Computed properties of SrCaAg4S4 (C2/m)

SrCaAg4S4 was derived from CaAg2S2 (P-3m1; itself a constructed crystal) by replacing 50% of the Ca by Ba in an ordered pattern, then replacing Ba by Sr.

HSE06: hybrid DFT (our DFT code), gave the structure
r2SCAN: meta-GGA DFT (our DFT code), relaxed for itself
PET-OMAD-S+D3(BJ): machine-learned potential, relaxed for itself

Computing times, on virtual CPUs of a shared AMD EPYC server
Method | k-points | One run
HSE06 (our DFT code) | 5×3×5 | 72 s on 2 CPUs
r2SCAN (our DFT code) | 6×4×6 | 84 s on 1 CPU
MS-B86bl (VASP) | 6×4×6 | not given
SCAN (VASP) | 6×4×6 | not given
DD-RSH-CAM (our DFT code) | 3×2×3 | 76 s on 1 CPU
PET-OMAD-S+D3(BJ) | n/a | under 1 s on 1 CPU
One run is the wall time to compute the 10-atom cell from scratch, at fixed geometry with those k-points, plus any analysis of its bands, orbitals and charges, which differs between methods. One run of DD-RSH-CAM (our DFT code) leaves out the run for its permittivity. Semilocal runs correct the energies, forces and stresses of HSE06 (our DFT code) for a coarse k-mesh, and a single run's time leaves them out.

The formation energy's elemental references include the S8 molecule.

The crystal is monoclinic (C2/m). Its primitive cell in extended XYZ format, in Å:
10
Lattice="-4.253 0 0 0 7.3631 -0.0031 2.1265 -3.6788 -6.9237" pbc="T T T"
S -2.126 6.091 -1.622
S 0 2.493 -1.607
S 0 -2.406 -5.305
S -2.126 1.191 -5.32
Sr 0 0 0
Ca -2.126 3.682 -0.002
Ag -2.126 -1.226 -4.318
Ag 0 2.457 -4.324
Ag 0 4.911 -2.609
Ag -2.126 1.227 -2.603

At 0 K, HSE06 finds no imaginary vibration at the zone centre.

Property | Method and value
Band gap (eV) | HSE06 gives 1.80, r2SCAN gives 1.23
Formation energy (eV/atom) | HSE06 gives −1.013, r2SCAN gives −1.060, PET-OMAD-S+D3(BJ) gives −0.990
Volume per atom (Å³) | HSE06 gives 21.69, r2SCAN gives 21.54, PET-OMAD-S+D3(BJ) gives 19.63
Bulk modulus (GPa) | PET-OMAD-S+D3(BJ) gives 74
Harmonic-mean electron mass (m_e) | r2SCAN gives 0.199
Harmonic-mean hole mass (m_e) | r2SCAN gives 0.49

In HSE06 the gap is direct. All-electron PBEsol in the program FLEUR disagrees on the band gap, giving 0.64 eV. PBEsol in our DFT code disagrees on the band gap, giving 0.71 eV.